Relaxed crystal structures

AgGa3Sb2Te2 (P-4m2), relaxed in r2SCAN+rVV10:
{"group": "P-4m2", "cell": {"a": 4.316, "c": 12.611}, "sites": [["Ag", "1a", 0, 0, 0], ["Ga", "1d", 0, 0, 0.5], ["Ga", "2f", 0.5, 0.5, 0.259], ["Sb", "2g", 0, 0.5, 0.379], ["Te", "2g", 0, 0.5, 0.8645]]}

Au3NbTe3Se (R3m), relaxed in r2SCAN+rVV10:
{"group": "R3m", "cell": {"a": 11.549, "c": 5.475}, "sites": [["Nb", "3a", 0, 0, 0], ["Au", "9b", 0.127, 0.873, 0.3327], ["Se", "3a", 0, 0, 0.4491], ["Te", "9b", 0.1288, 0.8712, 0.8486]]}

Au3NbTe3Se (R3m), relaxed in r2SCAN+rVV10:
{"group": "R3m", "cell": {"a": 8.616, "c": 10.883}, "sites": [["Nb", "3a", 0, 0, 0], ["Au", "9b", 0.8315, 0.1685, 0.1651], ["Se", "3a", 0, 0, 0.2277], ["Te", "9b", 0.8266, 0.1734, 0.9167]]}

Au3NbTe4 (P-3m1), relaxed in r2SCAN+rVV10:
{"group": "P-3m1", "cell": {"a": 4.338, "c": 12.042}, "sites": [["Nb", "1a", 0, 0, 0], ["Au", "1b", 0, 0, 0.5], ["Au", "2c", 0, 0, 0.2506], ["Te", "2d", "1/3", "2/3", 0.1159], ["Te", "2d", "2/3", "1/3", 0.3771]]}

Au3NbTe4 (Fmm2), relaxed in r2SCAN+rVV10:
{"group": "Fmm2", "cell": {"a": 8.545, "b": 8.784, "c": 12.321}, "sites": [["Nb", "4a", 0, 0, 0], ["Au", "8b", 0.25, 0.25, -0.0079], ["Au", "4a", 0, 0, 0.2364], ["Te", "8d", 0.2681, 0, 0.1235], ["Te", "8c", 0, 0.2285, 0.8573]]}
